Relaxed structures: F-43m AlSb(111)B on P63/mmc MoS2(0001)

4 cells of AlSb(111)B on 7 of MoS2(0001), with [10-1] along [5-4-10]; the film is strained by −3.7% and −3.7% in the plane and +2.1% along its normal. The learned potential PET-MAD placed the film on the substrate, for up to three pairs of terminations. DFT then relaxed up to 6 Å on each side of the interface, with the rest of the substrate held and the rest of the film rigid, and the same atoms of each slab alone.

The interface (28 Al, 28 Mo, 56 S and 28 Sb atoms), relaxed in r2SCAN+rVV10:
140
Lattice="-1.5874 8.2483 0 -6.3495 -5.4989 0 0 0 64" pbc="T T F"
S -6.351 -1.832 6.95
S -3.176 -1.832 6.95
S -4.763 0.918 6.95
S -1.589 0.918 6.95
S -6.351 3.667 6.95
S -3.176 3.667 6.95
S -1.589 6.417 6.95
Mo -6.352 -3.666 8.505
Mo -4.764 -0.916 8.505
Mo -1.59 -0.916 8.505
Mo -6.352 1.833 8.505
Mo -3.177 1.833 8.505
Mo -4.764 4.583 8.505
Mo -1.59 4.583 8.505
S -6.352 -1.831 10.061
S -3.177 -1.831 10.061
S -4.764 0.918 10.061
S -1.589 0.918 10.061
S -6.352 3.668 10.061
S -3.177 3.668 10.061
S -1.589 6.417 10.061
S -6.349 -3.666 13.111
S -4.762 -0.916 13.111
S -1.587 -0.916 13.111
S -6.349 1.833 13.111
S -3.175 1.833 13.111
S -4.762 4.582 13.111
S -1.587 4.582 13.111
Mo -6.349 -1.833 14.666
Mo -3.175 -1.833 14.666
Mo -4.762 0.916 14.666
Mo -1.587 0.916 14.666
Mo -6.349 3.666 14.666
Mo -3.175 3.666 14.666
Mo -1.587 6.415 14.666
S -6.349 -3.666 16.222
S -4.762 -0.916 16.222
S -1.587 -0.916 16.222
S -6.349 1.833 16.222
S -3.175 1.833 16.222
S -4.762 4.582 16.222
S -1.587 4.582 16.222
S -6.349 -1.833 19.312
S -3.175 -1.833 19.312
S -4.762 0.916 19.312
S -1.587 0.916 19.312
S -6.349 3.666 19.312
S -3.175 3.666 19.312
S -1.587 6.415 19.312
Mo -6.349 -3.666 20.868
Mo -4.762 -0.916 20.868
Mo -1.587 -0.916 20.868
Mo -6.349 1.833 20.868
Mo -3.175 1.833 20.868
Mo -4.762 4.582 20.868
Mo -1.587 4.582 20.868
S -6.349 -1.833 22.423
S -3.175 -1.833 22.423
S -4.762 0.916 22.423
S -1.587 0.916 22.423
S -6.349 3.666 22.423
S -3.175 3.666 22.423
S -1.587 6.415 22.423
S -6.362 -3.666 25.505
S -4.771 -0.92 25.505
S -1.597 -0.918 25.505
S -6.361 1.828 25.505
S -3.187 1.829 25.507
S -4.776 4.578 25.504
S -1.601 4.58 25.504
Mo -6.361 -1.832 27.06
Mo -3.184 -1.839 27.061
Mo -4.772 0.911 27.061
Mo -1.599 0.915 27.061
Mo -6.365 3.661 27.06
Mo -3.189 3.661 27.06
Mo -1.599 6.412 27.061
S -6.362 -3.662 28.613
S -4.768 -0.922 28.616
S -1.596 -0.916 28.615
S -6.359 1.826 28.615
S -3.186 1.83 28.622
S -4.779 4.575 28.614
S -1.605 4.58 28.613
Sb -6.344 -0.977 31.928
Sb -7.174 3.337 31.927
Sb -4.13 5.941 31.925
Al -4.822 -2.723 33.209
Al -1.247 -0.449 33.203
Al -6.227 1.277 33.207
Al -2.237 4.737 33.217
Sb -4.828 -2.724 35.838
Sb -1.675 0.049 35.781
Sb -5.59 1.405 35.785
Sb -2.461 4.109 35.788
Al -1.656 6.436 36.749
Al -4.037 -0.443 36.778
Al -0.846 2.315 36.778
Al -4.84 3.698 36.778
Sb -4.032 -0.429 39.429
Sb -0.857 2.32 39.429
Sb -4.825 3.695 39.429
Sb -1.651 6.444 39.429
Al -6.413 -0.887 40.401
Al -3.238 1.862 40.401
Al -7.206 3.237 40.401
Al -4.032 5.986 40.401
Sb -6.413 -0.887 43.062
Sb -3.238 1.862 43.062
Sb -7.206 3.237 43.062
Sb -4.032 5.986 43.062
Al -4.825 -2.72 44.035
Al -1.651 0.029 44.035
Al -5.619 1.404 44.035
Al -2.444 4.153 44.035
Sb -4.825 -2.72 46.696
Sb -1.651 0.029 46.696
Sb -5.619 1.404 46.696
Sb -2.444 4.153 46.696
Al -4.032 -0.429 47.668
Al -0.857 2.32 47.668
Al -4.825 3.695 47.668
Al -1.651 6.444 47.668
Sb -4.032 -0.429 50.33
Sb -0.857 2.32 50.33
Sb -4.825 3.695 50.33
Sb -1.651 6.444 50.33
Al -7.227 3.249 50.882
Al -6.385 -0.894 51.438
Al -3.243 1.856 51.411
Al -4.056 6.001 51.412
Sb -5.679 -4.905 53.401
Sb -2.626 -2.164 54.196
Sb -6.311 -0.813 54.22
Sb -3.316 1.769 54.211
Al -2.484 4.187 54.31
Al -1.313 0.058 54.941
Al -5.923 1.759 55.009
Al -5.016 -3.06 55.144
Sb -7.23 3.284 57.016

The strained slab of F-43m AlSb(111)B alone (28 Al and 28 Sb atoms), relaxed in r2SCAN+rVV10:
56
Lattice="-1.5874 8.2483 0 -6.3495 -5.4989 0 0 0 38.4" pbc="T T F"
Sb -6.377 -0.991 6.683
Sb -7.191 3.328 6.678
Sb -4.153 5.942 6.68
Al -1.301 -0.418 7.94
Al -6.201 1.278 7.94
Al -4.844 -2.731 7.971
Al -2.28 4.68 7.952
Sb -1.692 0.04 10.537
Sb -5.6 1.394 10.535
Sb -2.475 4.101 10.543
Sb -4.843 -2.736 10.6
Al -4.053 -0.457 11.537
Al -0.861 2.305 11.537
Al -4.854 3.688 11.537
Al -1.667 6.429 11.505
Sb -4.045 -0.453 14.19
Sb -0.87 2.296 14.19
Sb -4.838 3.671 14.19
Sb -1.664 6.421 14.19
Al -6.426 -0.911 15.163
Al -3.251 1.838 15.163
Al -7.219 3.213 15.163
Al -4.045 5.963 15.163
Sb -6.426 -0.911 17.824
Sb -3.251 1.838 17.824
Sb -7.22 3.213 17.824
Sb -4.045 5.962 17.824
Al -4.838 -2.744 18.796
Al -1.664 0.006 18.796
Al -5.632 1.38 18.796
Al -2.457 4.13 18.796
Sb -4.838 -2.744 21.457
Sb -1.664 0.005 21.457
Sb -5.632 1.38 21.457
Sb -2.457 4.13 21.457
Al -4.045 -0.453 22.43
Al -0.87 2.297 22.43
Al -4.838 3.671 22.43
Al -1.664 6.421 22.43
Sb -4.045 -0.453 25.091
Sb -0.87 2.296 25.091
Sb -4.838 3.671 25.091
Sb -1.664 6.421 25.091
Al -7.24 3.225 25.644
Al -6.398 -0.918 26.2
Al -3.256 1.832 26.172
Al -4.069 5.978 26.173
Sb -5.692 -4.928 28.163
Sb -2.639 -2.188 28.957
Sb -6.324 -0.837 28.982
Sb -3.329 1.746 28.972
Al -2.497 4.163 29.072
Al -1.326 0.034 29.703
Al -5.936 1.735 29.77
Al -5.029 -3.084 29.906
Sb -7.243 3.261 31.778
